Relaxed structures from a DFT study of interstitial O in amorphous InGaZnO4 (cooled at 270 K/ps)

They can include metastable forms and reference structures, such as a clean host or a free molecule. Learned potentials proposed many of the starting structures, and made any amorphous part.

A periodic cell (Ga24In24O97Zn24), relaxed in r2SCAN:
169
Lattice="13.0541 0 0 0 13.0541 0 0 0 13.0541" pbc="T T T"
O 11.255 4.225 0.2
O 9.775 2.02 0.301
O 4.325 11.799 0.253
In 4.742 6.937 0.406
O 9.966 11.811 0.444
O 7.198 10.286 0.636
O 3.929 1.815 0.673
O 9.651 8.198 0.746
Zn 3.865 3.765 0.903
Zn 6.819 4.646 0.998
In 2.412 12.321 1.014
O 0.208 12.117 1.086
O 0.103 2.371 1.189
O 4.71 9.228 1.236
O 2.11 10.042 1.18
Zn 9.384 0.371 1.338
Ga 11.302 2.65 1.277
O 8.822 4.902 1.346
In 9.131 10.134 1.324
Ga 0.318 10.126 1.587
O 2.989 1.272 1.671
Zn 6.523 1.714 1.685
O 6.3 6.377 1.686
Zn 12.262 6.976 1.748
O 3.062 7.04 1.922
In 5.591 11.097 1.869
O 0.399 5.284 1.982
Zn 9.359 6.701 1.956
O 5.785 3.443 2.112
Ga 3.148 8.875 2.196
O 5.708 0.127 2.542
O 11.037 0.644 2.537
O 12.901 8.595 2.488
O 2.875 4.238 2.555
O 8.249 1.223 2.665
Ga 12.559 12.774 2.699
In 1.614 2.492 2.809
Ga 1.996 5.87 2.789
O 10.962 3.292 2.996
O 3.176 11.956 2.959
Zn 9.146 4.234 3.107
O 10.988 6.354 3.104
O 9.998 10.02 3.173
O 13.049 11.076 3.38
Ga 6.597 6.436 3.467
Zn 4.09 0.498 3.618
Zn 4.582 3.84 3.598
O 6.87 10.943 3.589
O 8.399 6.118 3.712
O 0.729 0.646 3.772
In 12.378 4.763 3.799
O 3.285 8.983 3.964
In 7.089 0.028 4.149
In 9.934 1.576 4.136
In 11.891 9.327 4.138
O 6.256 8.082 4.171
Zn 1.71 11.938 4.152
O 3.514 2.261 4.285
O 5.176 5.587 4.353
O 1.051 6.244 4.354
O 0.717 3.272 4.605
Ga 9.396 10.869 4.679
O 9.08 12.67 4.689
O 9.034 3.373 4.802
Ga 6.651 9.695 4.936
In 9.954 6.455 5.135
In 4.445 7.607 5.162
Zn 13.006 1.63 5.406
O 5.179 12.822 5.386
O 6.919 1.824 5.516
Zn 2.339 9.687 5.476
O 11.419 5.041 5.617
O 10.845 8.257 5.569
O 0.429 9.075 5.627
O 11.062 10.908 5.589
Ga 1.166 7.32 5.839
O 8.261 9.942 5.794
O 11.187 1.437 5.933
O 2.399 11.545 5.911
O 5.165 9.667 6.039
In 2.545 2.962 6.059
Ga 7.909 3.24 6.215
O 3.238 4.911 6.3
Zn 5.086 4.995 6.354
O 2.807 7.977 6.371
Ga 5.551 1.175 6.524
Zn 4.381 11.443 6.515
Zn 10.669 12.557 6.491
O 6.827 4.551 6.809
O 1.266 1.319 6.908
O 8.946 6.911 6.897
Zn 9.453 8.78 6.875
Zn 12.307 10.106 6.891
O 5.364 6.934 7.082
O 4.194 2.196 7.207
Zn 1.206 12.445 7.179
O 9.231 0.425 7.345
In 12.484 4.744 7.294
O 0.714 6.473 7.41
O 12.299 12.118 7.65
Ga 10.382 1.862 7.771
O 9.015 3.173 7.789
O 1.268 3.783 7.768
In 7.253 6.421 7.869
Zn 2.452 5.456 7.973
In 4.973 8.812 8.074
O 6.15 0.657 8.209
O 11.818 2.988 8.374
O 4.741 10.915 8.363
Zn 7.934 0.029 8.606
O 12.647 9.225 8.581
O 9.717 9.73 8.609
Ga 1.139 2.18 8.67
O 1.894 11.608 8.72
O 6.978 8.466 8.755
Zn 12.896 7.23 9.048
O 11.808 5.66 9.107
In 4.625 1.663 9.218
O 3.285 8.461 9.183
Ga 12.079 12.827 9.372
O 10.608 0.879 9.468
Ga 8.491 3.682 9.496
In 1.69 9.709 9.472
Ga 8.072 9.743 9.476
O 7.512 5.215 9.571
O 7.413 11.483 9.589
Ga 11.218 9.756 9.659
O 0.513 0.804 9.761
O 2.673 2.215 9.817
O 2.952 5.484 9.791
Ga 5.555 11.495 9.877
Ga 11.675 4.066 9.965
O 8.054 2.024 10.34
O 11.736 11.341 10.448
In 2.333 12.661 10.431
O 4.531 12.954 10.533
Zn 2.9 7.183 10.591
O 0.887 7.977 10.554
O 5.244 2.954 10.69
O 10.005 3.727 10.713
O 11.157 8.459 10.986
O 13 3.594 11.091
In 3.425 3.997 11.102
O 5.502 10.157 11.2
In 10.077 1.615 11.335
Zn 7.282 6.018 11.327
O 8.458 9.213 11.258
O 2.163 10.712 11.265
Ga 6.795 2.589 11.62
O 9.241 6.201 11.778
O 11.902 0.756 12.011
Ga 9.66 7.932 11.958
Ga 12.794 8.314 11.958
O 6.365 7.48 12.133
In 0.675 1.893 12.171
Ga 6.804 9.259 12.183
O 2.008 0.357 12.294
O 7.583 4.146 12.26
O 3.34 7.878 12.259
In 3.697 9.904 12.375
Zn 4.84 0.429 12.507
In 11.834 11.809 12.53
O 2.03 3.692 12.662
Ga 9.52 4.573 12.656
O 4.607 4.963 12.67
O 6.547 1.268 12.827
In 0.224 4.789 12.924
O 12.648 6.793 12.915
O 12.508 9.831 12.981

A periodic cell (Ga24In24O97Zn24), relaxed in HSE06:
169
Lattice="13.0541 0 0 0 13.0541 0 0 0 13.0541" pbc="T T T"
O 11.244 4.265 0.207
O 9.819 2.014 0.298
O 4.318 11.804 0.269
In 4.741 6.928 0.397
O 9.987 11.799 0.449
O 7.212 10.287 0.65
O 3.874 1.809 0.66
O 9.647 8.21 0.749
Zn 3.88 3.754 0.902
Zn 6.827 4.651 1.017
In 2.405 12.322 1.017
O 0.2 12.113 1.097
O 0.09 2.377 1.189
O 4.714 9.246 1.238
O 2.11 10.041 1.193
Zn 9.424 0.377 1.345
Ga 11.303 2.7 1.275
In 9.144 10.141 1.326
O 8.821 4.904 1.352
O 2.958 1.283 1.641
Ga 0.319 10.13 1.584
Zn 6.539 1.707 1.692
O 6.275 6.372 1.699
Zn 12.271 6.971 1.748
O 3.055 7.043 1.907
In 5.603 11.101 1.862
O 0.394 5.28 1.97
Zn 9.354 6.706 1.959
O 5.768 3.435 2.095
Ga 3.159 8.874 2.192
O 5.707 0.124 2.546
O 2.865 4.23 2.541
O 12.848 8.616 2.474
O 11.027 0.613 2.588
O 8.251 1.205 2.667
Ga 12.557 12.767 2.71
In 1.609 2.489 2.807
Ga 1.995 5.861 2.763
O 10.97 3.29 3.003
O 3.15 11.982 2.956
Zn 9.179 4.25 3.123
O 10.981 6.333 3.097
O 9.982 10.048 3.178
O 13.051 11.074 3.385
Ga 6.594 6.442 3.473
Zn 4.092 0.497 3.619
Zn 4.573 3.851 3.586
O 6.841 10.949 3.591
O 8.396 6.121 3.72
O 0.721 0.652 3.77
In 12.386 4.765 3.798
O 3.304 8.989 3.954
In 7.078 0.024 4.148
In 9.92 1.559 4.145
In 11.876 9.348 4.131
O 6.265 8.085 4.178
Zn 1.703 11.954 4.162
O 3.508 2.263 4.279
O 1.054 6.234 4.328
O 5.166 5.601 4.353
O 0.718 3.272 4.588
Ga 9.395 10.883 4.694
O 9.05 12.673 4.704
O 9.027 3.347 4.803
Ga 6.649 9.702 4.933
In 9.961 6.468 5.128
In 4.457 7.632 5.16
Zn 13.003 1.642 5.404
O 5.183 12.813 5.394
O 6.902 1.82 5.52
O 10.812 8.279 5.537
Zn 2.315 9.658 5.456
O 11.437 5.074 5.61
O 0.411 9.042 5.612
O 11.062 10.912 5.593
Ga 1.162 7.291 5.822
O 8.251 9.953 5.791
O 11.183 1.435 5.934
O 2.383 11.513 5.914
O 5.17 9.658 6.043
In 2.558 2.938 6.055
Ga 7.894 3.236 6.209
O 3.245 4.859 6.333
Zn 5.087 5.028 6.347
O 2.8 7.945 6.334
Ga 5.55 1.158 6.532
Zn 4.368 11.425 6.512
Zn 10.712 12.563 6.504
O 6.83 4.563 6.79
O 1.286 1.311 6.893
O 8.946 6.907 6.884
Zn 9.433 8.781 6.87
Zn 12.312 10.089 6.886
O 5.383 6.949 7.075
O 4.178 2.144 7.221
Zn 1.221 12.437 7.202
In 12.464 4.746 7.3
O 9.259 0.393 7.368
O 0.71 6.454 7.394
O 12.317 12.11 7.666
Ga 10.359 1.863 7.775
O 8.966 3.14 7.796
O 1.233 3.759 7.767
In 7.263 6.412 7.855
Zn 2.427 5.418 7.984
In 4.997 8.811 8.077
O 6.159 0.66 8.215
O 11.742 3.036 8.356
O 4.766 10.903 8.364
O 12.652 9.232 8.586
O 9.719 9.711 8.621
Zn 7.927 13.033 8.576
Ga 1.201 2.157 8.658
O 1.919 11.604 8.741
O 6.985 8.452 8.761
Zn 12.913 7.241 9.034
O 11.828 5.671 9.115
In 4.648 1.659 9.229
O 3.294 8.464 9.154
Ga 12.085 12.839 9.382
O 10.629 0.904 9.475
Ga 8.486 3.681 9.502
In 1.718 9.712 9.483
Ga 8.075 9.727 9.485
O 7.519 5.221 9.559
O 7.408 11.459 9.589
O 0.535 0.802 9.733
Ga 11.225 9.761 9.66
O 2.702 2.212 9.815
O 2.949 5.478 9.798
Ga 5.553 11.483 9.886
Ga 11.663 4.075 9.958
O 8.068 2.046 10.376
O 11.727 11.348 10.446
In 2.34 12.655 10.447
O 0.896 7.996 10.546
O 4.532 12.949 10.531
Zn 2.919 7.194 10.573
O 5.246 2.958 10.69
O 9.998 3.747 10.718
O 11.162 8.475 10.998
O 12.948 3.577 11.113
In 3.425 3.998 11.101
O 5.509 10.166 11.226
In 10.102 1.641 11.332
Zn 7.287 6.029 11.316
O 8.452 9.21 11.265
O 2.202 10.707 11.263
Ga 6.795 2.604 11.63
O 9.239 6.222 11.782
O 11.915 0.74 11.979
Ga 9.665 7.947 11.964
Ga 12.806 8.319 11.952
In 0.666 1.896 12.186
O 6.373 7.484 12.152
O 3.374 7.889 12.244
Ga 6.807 9.259 12.201
O 1.968 0.339 12.294
O 7.577 4.163 12.269
In 3.71 9.906 12.392
Zn 4.842 0.429 12.518
In 11.84 11.809 12.527
O 2.003 3.695 12.626
Ga 9.511 4.599 12.654
O 4.579 4.967 12.664
O 6.535 1.287 12.831
In 0.216 4.796 12.908
O 12.681 6.801 12.91
O 12.542 9.845 12.962

A periodic cell (Ga24In24O97Zn24, charge -1, net moment 1 μB), relaxed in r2SCAN:
169
Lattice="13.0541 0 0 0 13.0541 0 0 0 13.0541" pbc="T T T"
O 9.788 1.95 0.22
O 11.214 4.191 0.193
In 4.699 6.801 0.424
O 4.356 11.8 0.351
O 10.043 11.76 0.403
O 9.639 8.157 0.72
O 7.232 10.246 0.669
Zn 3.708 3.435 0.91
Zn 6.687 4.568 0.947
In 2.528 12.678 1.026
O 0.135 2.43 1.105
O 0.354 12.156 1.057
Ga 11.322 2.58 1.21
Zn 9.437 0.316 1.287
O 8.731 4.866 1.325
O 4.759 9.185 1.316
O 2.19 9.947 1.252
In 9.193 10.106 1.297
O 3.093 1.587 1.641
Ga 0.413 10.13 1.6
Zn 6.623 1.644 1.704
O 6.231 6.289 1.755
Zn 12.234 6.975 1.769
Zn 9.292 6.676 1.924
O 3.051 6.974 1.897
In 5.624 11.042 1.933
O 5.637 3.266 1.957
O 0.381 5.29 2.012
Ga 3.203 8.782 2.272
O 11.067 0.614 2.482
O 12.821 8.626 2.474
O 5.741 0.089 2.563
O 8.295 1.134 2.642
O 2.845 4.244 2.61
Ga 12.611 12.777 2.65
In 1.614 2.457 2.821
Ga 1.976 5.859 2.828
O 10.985 3.228 2.938
O 3.123 12.062 2.956
Zn 9.224 4.255 3.053
O 10.933 6.246 3.053
O 9.964 10.002 3.179
O 13.053 11.089 3.35
Zn 4.584 3.771 3.528
Ga 6.57 6.409 3.531
Zn 4.087 0.588 3.564
O 8.384 6.166 3.692
O 6.793 10.871 3.696
O 0.696 0.649 3.804
In 12.353 4.725 3.788
O 3.282 8.694 4.046
In 9.948 1.552 4.095
In 11.895 9.38 4.173
Zn 1.695 11.93 4.195
In 7.068 13.039 4.21
O 3.535 2.284 4.366
O 5.29 5.354 4.404
O 1.048 6.306 4.39
O 6.079 7.937 4.418
O 0.709 3.278 4.607
O 9.105 3.397 4.745
Ga 9.297 10.795 4.688
O 9.062 12.626 4.716
Ga 6.499 9.611 5.042
In 9.929 6.426 5.122
In 4.263 7.095 5.268
Zn 13.008 1.611 5.441
O 7.018 1.871 5.45
O 5.162 12.953 5.421
O 10.904 8.172 5.529
Zn 2.664 9.704 5.535
O 11.398 5.008 5.602
O 0.496 9.225 5.618
O 10.95 10.814 5.642
Ga 1.127 7.47 5.835
O 8.191 9.827 5.793
O 11.167 1.44 5.915
O 2.415 11.538 5.937
In 2.522 3.132 6.017
Ga 8.043 3.246 6.202
O 3.288 5.138 6.207
O 5.065 9.891 6.165
Ga 5.573 1.38 6.444
Zn 5.116 4.629 6.52
O 2.812 7.983 6.483
Zn 10.583 12.526 6.462
Zn 4.369 11.715 6.745
O 6.952 4.543 6.813
Zn 9.549 8.781 6.841
O 1.299 1.435 6.914
O 8.957 6.919 6.904
Zn 12.474 10.296 6.912
O 4.422 2.687 7.091
O 5.299 6.838 7.183
In 12.508 4.818 7.261
Zn 1.475 12.563 7.288
O 9.239 0.424 7.417
O 0.679 6.574 7.39
O 12.31 12.237 7.463
O 1.34 3.931 7.686
Ga 10.494 1.808 7.79
O 9.158 3.169 7.772
In 7.24 6.436 7.848
Zn 2.485 5.653 7.933
In 4.843 8.768 8.001
O 6.163 0.807 8.106
O 3.337 0.055 8.176
O 11.982 3.007 8.365
Zn 7.859 0.078 8.609
O 12.566 9.216 8.562
O 9.668 9.682 8.62
O 4.458 10.877 8.553
Ga 1.106 2.338 8.651
O 6.864 8.473 8.741
Zn 12.837 7.28 9.029
O 1.171 11.591 8.964
In 4.551 1.672 9.103
O 11.784 5.685 9.08
O 3.198 8.44 9.179
Ga 12.352 12.715 9.279
O 10.854 0.854 9.426
Ga 8.014 9.701 9.448
Ga 8.534 3.655 9.453
O 7.547 5.189 9.543
In 1.632 9.692 9.543
O 7.334 11.442 9.512
O 2.69 2.463 9.734
Ga 11.174 9.762 9.661
O 0.612 0.929 9.793
O 3.022 5.549 9.756
Ga 11.706 4.098 9.95
Ga 5.521 11.381 9.947
O 8.104 1.964 10.289
In 2.472 12.658 10.282
O 11.693 11.357 10.425
O 4.686 12.941 10.546
O 5.278 2.924 10.601
Zn 2.879 7.199 10.627
O 0.848 7.969 10.581
O 10.042 3.684 10.664
O 11.132 8.479 11.02
O 13.02 3.656 11.098
In 3.494 4.034 11.054
O 8.395 9.146 11.237
O 2.344 10.754 11.212
In 10.196 1.567 11.252
Zn 7.287 5.964 11.302
O 5.489 10.129 11.329
Ga 6.804 2.541 11.536
O 9.24 6.152 11.764
Ga 9.627 7.89 11.931
In 0.767 1.887 12.026
Ga 12.76 8.274 11.995
O 11.992 0.762 12.071
O 2.251 0.471 12.167
O 7.58 4.084 12.223
O 6.365 7.383 12.192
Ga 6.785 9.172 12.244
O 3.37 7.85 12.289
Zn 5.126 0.134 12.396
In 3.651 9.891 12.527
In 11.93 11.8 12.501
O 2.091 3.642 12.617
Ga 9.484 4.52 12.659
O 6.521 1.281 12.825
O 4.617 4.784 12.773
O 12.637 6.746 12.936
In 0.223 4.709 12.993
O 12.617 9.846 12.969

A periodic cell (Ga24In24O97Zn24, charge -1, net moment 1 μB), relaxed in HSE06:
169
Lattice="13.0541 0 0 0 13.0541 0 0 0 13.0541" pbc="T T T"
O 9.828 1.955 0.227
O 11.211 4.232 0.199
In 4.701 6.789 0.409
O 4.351 11.815 0.361
O 10.054 11.753 0.414
O 9.627 8.17 0.729
O 7.237 10.255 0.676
Zn 3.689 3.447 0.911
Zn 6.707 4.57 0.974
In 2.524 12.696 1.023
O 0.117 2.422 1.112
O 0.349 12.158 1.065
Ga 11.319 2.635 1.216
Zn 9.474 0.329 1.301
O 8.744 4.866 1.336
O 4.763 9.209 1.321
O 2.192 9.928 1.255
In 9.19 10.114 1.302
O 3.067 1.6 1.641
Ga 0.421 10.137 1.597
Zn 6.628 1.642 1.706
O 6.221 6.288 1.753
Zn 12.247 6.973 1.772
Zn 9.295 6.677 1.933
O 3.053 6.97 1.882
In 5.628 11.051 1.93
O 5.642 3.269 1.962
O 0.378 5.283 1.996
Ga 3.215 8.773 2.266
O 11.062 0.586 2.538
O 12.786 8.647 2.457
O 5.746 0.089 2.566
O 8.299 1.131 2.647
O 2.832 4.237 2.605
Ga 12.615 12.771 2.662
In 1.599 2.459 2.822
Ga 1.976 5.853 2.803
O 3.113 12.09 2.94
O 10.996 3.233 2.951
Zn 9.248 4.263 3.076
O 10.936 6.242 3.056
O 9.957 10.031 3.175
O 0.017 11.085 3.351
Zn 4.089 0.614 3.532
Zn 4.576 3.789 3.523
Ga 6.572 6.401 3.525
O 8.387 6.151 3.702
O 6.776 10.88 3.689
O 0.697 0.653 3.805
In 12.364 4.734 3.792
O 3.296 8.699 4.036
In 9.944 1.539 4.106
In 11.888 9.391 4.158
Zn 1.707 11.951 4.193
In 7.066 13.041 4.205
O 3.545 2.294 4.372
O 5.266 5.387 4.4
O 1.034 6.289 4.356
O 6.112 7.938 4.391
O 0.711 3.277 4.6
Ga 9.316 10.814 4.694
O 9.043 12.631 4.722
O 9.102 3.365 4.755
Ga 6.524 9.605 5.018
In 9.936 6.443 5.12
In 4.306 7.151 5.276
O 5.178 12.938 5.419
Zn 13.018 1.617 5.45
O 7.001 1.859 5.46
O 10.856 8.21 5.497
Zn 2.572 9.656 5.518
O 11.416 5.047 5.599
O 0.473 9.171 5.61
O 10.977 10.837 5.621
Ga 1.119 7.414 5.821
O 8.198 9.849 5.784
O 11.174 1.436 5.92
O 2.413 11.505 5.934
In 2.53 3.117 6.02
O 5.089 9.808 6.143
Ga 8.022 3.236 6.199
O 3.277 5.097 6.229
O 2.792 7.937 6.449
Ga 5.564 1.355 6.453
Zn 5.107 4.631 6.516
Zn 10.634 12.538 6.463
Zn 4.399 11.623 6.649
O 6.945 4.552 6.788
Zn 9.512 8.776 6.845
O 1.336 1.407 6.91
O 8.947 6.911 6.891
Zn 12.446 10.253 6.91
O 4.424 2.658 7.107
O 5.311 6.85 7.182
In 12.483 4.804 7.277
Zn 1.444 12.509 7.284
O 9.266 0.392 7.425
O 0.667 6.539 7.38
O 12.334 12.214 7.49
O 1.306 3.894 7.689
Ga 10.466 1.813 7.796
O 9.101 3.138 7.783
In 7.241 6.422 7.838
Zn 2.467 5.617 7.941
In 4.876 8.777 8.02
O 6.171 0.797 8.113
O 3.318 0.101 8.211
O 11.897 3.037 8.351
O 4.518 10.886 8.496
Zn 7.854 0.003 8.551
Ga 1.182 2.301 8.642
O 12.558 9.213 8.567
O 9.667 9.67 8.633
O 6.879 8.452 8.757
Zn 12.852 7.283 9.02
O 1.204 11.586 8.994
In 4.6 1.686 9.127
O 11.8 5.689 9.094
O 3.201 8.452 9.151
Ga 12.334 12.734 9.294
O 10.845 0.868 9.437
Ga 8.528 3.655 9.468
O 7.548 5.193 9.535
Ga 8.018 9.686 9.462
O 7.333 11.419 9.513
In 1.661 9.701 9.564
O 2.731 2.451 9.733
Ga 11.177 9.765 9.666
O 0.613 0.937 9.775
O 3.007 5.539 9.77
Ga 11.695 4.096 9.945
Ga 5.513 11.372 9.926
O 8.114 1.996 10.336
In 2.455 12.668 10.318
O 11.693 11.36 10.425
O 4.673 12.932 10.537
O 5.282 2.934 10.626
Zn 2.902 7.215 10.607
O 0.853 7.994 10.578
O 10.036 3.702 10.678
O 11.131 8.497 11.039
O 12.982 3.643 11.117
In 3.481 4.032 11.056
O 2.386 10.758 11.219
In 10.199 1.589 11.256
Zn 7.293 5.98 11.293
O 8.391 9.151 11.251
O 5.496 10.151 11.34
Ga 6.809 2.561 11.562
O 9.239 6.174 11.768
Ga 9.628 7.908 11.944
O 11.989 0.741 12.036
Ga 12.768 8.289 11.991
In 0.731 1.895 12.054
O 2.201 0.477 12.178
O 7.575 4.108 12.241
O 6.368 7.395 12.2
O 3.408 7.862 12.274
Ga 6.781 9.183 12.254
Zn 5.16 0.106 12.378
In 3.664 9.896 12.544
In 11.924 11.798 12.503
O 2.062 3.649 12.601
Ga 9.481 4.55 12.66
O 6.522 1.284 12.827
O 4.578 4.788 12.765
O 12.666 6.762 12.933
In 0.217 4.732 12.972
O 12.644 9.862 12.956

A periodic cell (Ga24In24O97Zn24, charge -2), relaxed in r2SCAN:
169
Lattice="13.0541 0 0 0 13.0541 0 0 0 13.0541" pbc="T T T"
O 9.79 1.943 0.204
O 11.199 4.188 0.198
In 4.695 6.8 0.418
O 4.352 11.799 0.384
O 10.056 11.761 0.387
O 9.652 8.145 0.716
O 7.252 10.225 0.7
Zn 3.686 3.444 0.894
Zn 6.67 4.561 0.932
In 2.527 12.706 1.028
O 0.142 2.444 1.088
O 0.357 12.155 1.054
Ga 11.33 2.563 1.198
O 2.181 9.934 1.246
Zn 9.425 0.313 1.27
O 8.712 4.862 1.312
O 4.76 9.179 1.316
In 9.226 10.101 1.285
O 3.07 1.617 1.587
Ga 0.405 10.131 1.6
Zn 6.593 1.629 1.727
O 6.22 6.283 1.755
Zn 12.221 6.977 1.765
Zn 9.276 6.67 1.917
O 3.033 6.967 1.867
In 5.635 11.029 1.938
O 5.633 3.263 1.955
O 0.375 5.3 2.008
Ga 3.197 8.77 2.261
O 11.058 0.612 2.462
O 12.784 8.636 2.465
O 5.709 0.08 2.603
O 8.282 1.111 2.636
O 2.841 4.25 2.61
Ga 12.609 12.785 2.641
In 1.621 2.446 2.823
Ga 1.97 5.865 2.83
O 10.98 3.215 2.925
Zn 9.233 4.252 3.032
O 10.916 6.221 3.036
O 3.061 12.078 2.975
O 9.946 10.006 3.182
O 13.024 11.093 3.343
Zn 4.571 3.747 3.52
Ga 6.557 6.397 3.531
Zn 4.072 0.509 3.696
O 8.373 6.163 3.681
O 6.775 10.863 3.711
O 0.676 0.652 3.803
In 12.346 4.721 3.775
O 3.277 8.663 4.029
In 9.932 1.543 4.082
In 11.877 9.388 4.185
Zn 1.644 11.883 4.237
In 7.051 13.03 4.234
O 3.501 2.264 4.353
O 5.291 5.326 4.399
O 1.054 6.339 4.386
O 6.066 7.918 4.43
O 0.699 3.293 4.587
O 9.095 3.398 4.725
Ga 9.269 10.781 4.696
O 9.041 12.616 4.722
In 9.912 6.404 5.117
Ga 6.465 9.602 5.053
In 4.253 7.05 5.275
Zn 12.973 1.624 5.427
O 7.013 1.877 5.442
O 10.864 8.157 5.494
O 5.153 12.953 5.475
O 11.392 4.997 5.591
O 0.456 9.261 5.607
Zn 2.966 9.762 5.557
O 10.907 10.796 5.66
Ga 1.146 7.55 5.809
O 8.159 9.813 5.803
O 11.133 1.441 5.897
In 2.507 3.14 6.014
O 2.429 11.542 5.952
O 5.011 9.893 6.144
Ga 8.047 3.248 6.192
O 3.29 5.146 6.198
Ga 5.588 1.397 6.471
Zn 5.117 4.609 6.532
O 2.831 8.002 6.465
Zn 10.535 12.509 6.483
O 6.962 4.551 6.794
Zn 9.558 8.778 6.835
O 1.248 1.49 6.876
O 8.971 6.906 6.911
Zn 12.535 10.362 6.911
Zn 4.361 11.823 6.964
O 4.423 2.711 7.076
In 12.526 4.843 7.241
O 5.309 6.828 7.192
Zn 1.599 12.651 7.314
O 9.213 0.439 7.431
O 0.686 6.609 7.357
O 12.261 12.253 7.451
O 1.347 3.965 7.693
Ga 10.495 1.809 7.777
O 9.153 3.171 7.764
Zn 2.486 5.7 7.923
In 7.253 6.428 7.852
In 4.871 8.747 8.03
O 6.176 0.84 8.129
O 3.31 0.099 8.258
O 11.967 3.029 8.336
Ga 1.124 2.349 8.635
O 12.571 9.223 8.553
O 9.678 9.668 8.618
O 4.647 10.765 8.594
Zn 7.867 0.125 8.684
O 6.904 8.44 8.768
O 1.136 11.589 8.938
Zn 12.85 7.292 9.007
In 4.495 1.644 9.101
O 11.796 5.698 9.066
O 3.15 8.41 9.127
Ga 12.377 12.712 9.255
O 10.867 0.859 9.415
Ga 8.527 3.634 9.448
O 7.537 5.166 9.54
In 1.622 9.691 9.511
Ga 8.035 9.696 9.462
O 7.408 11.453 9.584
O 3.065 5.573 9.737
Ga 11.185 9.769 9.652
O 0.611 0.948 9.775
O 2.662 2.525 9.763
Ga 11.701 4.103 9.923
Ga 5.587 11.365 10.001
In 2.52 12.635 10.229
O 8.107 1.937 10.282
O 11.693 11.366 10.418
O 5.269 2.895 10.599
O 10.038 3.679 10.648
Zn 2.872 7.217 10.615
O 0.844 7.969 10.581
O 4.753 12.921 10.583
In 3.507 4.056 11.038
O 11.135 8.481 11.014
O 12.991 3.659 11.097
In 10.225 1.566 11.241
O 2.371 10.739 11.174
Zn 7.288 5.948 11.295
O 8.408 9.137 11.257
O 5.518 10.123 11.392
Ga 6.795 2.512 11.529
O 9.241 6.14 11.756
Ga 9.641 7.875 11.926
In 0.805 1.892 11.968
Ga 12.759 8.272 11.991
O 2.249 0.435 12.132
O 12.014 0.774 12.075
O 7.577 4.062 12.208
O 6.381 7.363 12.203
O 3.384 7.858 12.276
Ga 6.806 9.15 12.274
Zn 5.141 0.12 12.422
In 3.652 9.9 12.527
In 11.949 11.81 12.486
O 2.087 3.67 12.595
Ga 9.475 4.504 12.651
O 6.539 1.27 12.846
O 4.629 4.782 12.77
O 12.622 6.743 12.931
In 0.21 4.697 12.995
O 12.619 9.849 12.961
